Relaxed structures: I41md TaAs(001) on Fm-3m Cu(111)

7 cells of TaAs(001) on 15 of Cu(111), with [2-10] along [01-1]; the film is strained by +2.0% and −1.9% in the plane and +0.2% along its normal. The learned potential PET-MAD placed the film on the substrate, for up to three pairs of terminations. DFT then relaxed up to 6 Å on each side of the interface, with the rest of the substrate held and the rest of the film rigid, and the same atoms of each slab alone.

The interface (28 As, 90 Cu and 28 Ta atoms), relaxed in r2SCAN+rVV10:
146
Lattice="-3.7859 -6.5574 0 8.8338 -6.5574 0 0 0 35.84" pbc="T T F"
Cu 2.525 -10.205 6.896
Cu 5.048 -10.205 6.896
Cu -1.261 -8.019 6.896
Cu 1.262 -8.019 6.896
Cu 3.787 -8.019 6.896
Cu 6.31 -8.019 6.896
Cu -2.523 -5.834 6.896
Cu 0.001 -5.834 6.896
Cu 2.525 -5.834 6.896
Cu 5.048 -5.834 6.896
Cu 7.572 -5.834 6.896
Cu -1.261 -3.648 6.896
Cu 1.262 -3.648 6.896
Cu 3.787 -3.648 6.896
Cu 0.001 -1.462 6.896
Cu 5.048 -11.663 8.924
Cu 1.262 -9.477 8.924
Cu 3.786 -9.477 8.924
Cu 6.31 -9.477 8.924
Cu -2.524 -7.291 8.924
Cu 0 -7.291 8.924
Cu 2.524 -7.291 8.924
Cu 5.048 -7.291 8.924
Cu 7.572 -7.291 8.924
Cu -1.262 -5.106 8.924
Cu 1.262 -5.106 8.924
Cu 3.786 -5.106 8.924
Cu 6.31 -5.106 8.924
Cu 0 -2.92 8.924
Cu 2.524 -2.92 8.924
Cu 3.791 -10.927 10.956
Cu 0.005 -8.741 10.956
Cu 2.529 -8.741 10.956
Cu 5.053 -8.741 10.956
Cu -3.781 -6.555 10.956
Cu -1.257 -6.555 10.956
Cu 1.267 -6.555 10.956
Cu 3.791 -6.555 10.956
Cu 6.315 -6.555 10.956
Cu -2.519 -4.369 10.956
Cu 0.005 -4.369 10.956
Cu 2.529 -4.369 10.956
Cu 5.053 -4.369 10.956
Cu -1.257 -2.184 10.956
Cu 1.267 -2.184 10.956
Cu 2.552 -10.189 12.983
Cu 5.047 -10.195 13.016
Cu -1.259 -8.003 13.001
Cu 1.279 -7.981 12.98
Cu 3.785 -8.01 13.029
Cu 6.318 -7.995 12.987
Cu -2.524 -5.823 13.004
Cu 0.005 -5.799 12.996
Cu 2.525 -5.824 13.017
Cu 5.054 -5.807 12.981
Cu 7.586 -5.827 13.002
Cu -1.257 -3.626 12.995
Cu 1.268 -3.641 13.006
Cu 3.785 -3.63 12.988
Cu 0.008 -1.455 13.007
Cu 1.287 -9.423 14.931
Cu 6.304 -9.44 15.013
Cu -0.003 -7.232 14.999
Cu 5.05 -7.23 15.013
Cu -1.296 -5.084 15.029
Cu 3.758 -5.08 15.032
Cu 6.334 -5.08 15.007
Cu 0.004 -2.903 15.047
Cu 5.032 -11.644 15.083
Cu 3.771 -9.458 15.122
Cu -2.534 -7.286 15.071
Cu 2.532 -7.284 15.13
Cu 7.574 -7.275 15.057
Cu 1.279 -5.09 15.085
Cu 2.493 -2.917 15.053
Cu 0.061 -8.738 16.895
Cu 5.051 -4.265 16.89
Cu 5.109 -8.618 17.038
Cu -0.049 -4.407 17.031
Cu 6.268 -10.844 17.103
Cu -1.267 -6.566 17.105
Cu 6.331 -6.463 17.102
Cu -1.213 -2.199 17.102
Cu 5.052 -13.082 17.163
Cu 1.218 -6.533 17.167
Cu 3.845 -6.478 17.159
Cu 3.774 -10.886 17.288
Cu 1.293 -2.163 17.269
Cu 2.542 -4.342 17.435
Cu 2.539 -8.681 17.453
Ta -0.403 -8.364 19.289
Ta 7.409 -7.444 19.326
Ta -2.372 -5.621 19.324
Ta 5.438 -4.698 19.288
Ta 4.501 -9.346 19.373
Ta 2.528 -6.525 19.395
Ta 0.557 -3.715 19.365
As 6.944 -9.813 20.239
As 2.041 -8.894 20.23
As 3.008 -4.162 20.237
As 4.058 -11.681 20.273
As 4.969 -7.004 20.265
As 0.078 -6.056 20.259
As 0.98 -1.381 20.274
Ta 5.047 -13.088 22.244
Ta 3.062 -10.274 22.214
Ta 5.955 -8.407 22.225
Ta 1.084 -7.467 22.213
Ta 3.964 -5.592 22.217
Ta -0.905 -4.654 22.224
Ta 1.986 -2.784 22.215
As 5.496 -10.743 23.199
As 0.631 -9.808 23.193
As 3.514 -7.935 23.193
As -1.349 -7 23.197
As 6.397 -6.059 23.198
As 1.535 -5.125 23.193
As -0.448 -2.318 23.201
Ta 4.057 -11.683 25.141
Ta 6.942 -9.809 25.141
Ta 2.074 -8.873 25.141
Ta 4.958 -6.999 25.141
Ta 0.091 -6.062 25.141
Ta 2.975 -4.189 25.141
Ta 0.992 -1.378 25.141
As 4.508 -9.341 26.127
As -0.36 -8.405 26.127
As 7.392 -7.468 26.127
As 2.525 -6.531 26.127
As -2.343 -5.594 26.127
As 5.409 -4.658 26.127
As 0.542 -3.721 26.127
Ta 5.499 -10.748 28.128
Ta 0.632 -9.812 28.128
Ta 3.516 -7.938 28.128
Ta -1.351 -7.001 28.128
Ta 6.401 -6.064 28.128
Ta 1.533 -5.128 28.128
Ta -0.45 -2.317 28.128
As 5.047 -13.091 29.092
As 3.064 -10.281 29.092
As 5.949 -8.407 29.092
As 1.081 -7.471 29.092
As 3.965 -5.597 29.092
As -0.902 -4.66 29.092
As 1.982 -2.787 29.092

The strained slab of I41md TaAs(001) alone (28 As and 28 Ta atoms), relaxed in r2SCAN+rVV10:
56
Lattice="-3.7859 -6.5574 0 8.8338 -6.5574 0 0 0 23.04" pbc="T T F"
Ta 4.516 -9.347 6.601
Ta -0.351 -8.411 6.601
Ta 7.401 -7.474 6.601
Ta 2.533 -6.537 6.601
Ta -2.334 -5.6 6.601
Ta 5.418 -4.664 6.601
Ta 0.55 -3.727 6.601
As 4.066 -11.689 7.356
As 6.95 -9.816 7.356
As 2.083 -8.879 7.356
As 4.967 -7.005 7.356
As 0.099 -6.069 7.356
As 2.984 -4.195 7.356
As 1.001 -1.385 7.356
Ta 5.057 -13.095 9.348
Ta 3.074 -10.284 9.348
Ta 5.958 -8.411 9.348
Ta 1.091 -7.474 9.348
Ta 3.975 -5.601 9.348
Ta -0.892 -4.664 9.348
Ta 1.992 -2.79 9.348
As 5.508 -10.753 10.332
As 0.64 -9.816 10.332
As 3.524 -7.942 10.332
As -1.343 -7.006 10.332
As 6.409 -6.069 10.332
As 1.541 -5.132 10.332
As -0.442 -2.322 10.332
Ta 4.065 -11.69 12.281
Ta 6.95 -9.816 12.281
Ta 2.082 -8.879 12.281
Ta 4.967 -7.006 12.281
Ta 0.099 -6.069 12.281
Ta 2.984 -4.196 12.281
Ta 1.001 -1.385 12.281
As 4.516 -9.348 13.267
As -0.351 -8.412 13.267
As 7.401 -7.475 13.267
As 2.533 -6.538 13.267
As -2.335 -5.601 13.267
As 5.418 -4.664 13.267
As 0.55 -3.728 13.267
Ta 5.508 -10.755 15.268
Ta 0.64 -9.818 15.268
Ta 3.525 -7.945 15.268
Ta -1.343 -7.008 15.268
Ta 6.409 -6.071 15.268
Ta 1.542 -5.135 15.268
Ta -0.442 -2.324 15.268
As 5.056 -13.098 16.232
As 3.072 -10.288 16.232
As 5.957 -8.414 16.232
As 1.089 -7.477 16.232
As 3.974 -5.604 16.232
As -0.894 -4.667 16.232
As 1.991 -2.793 16.232
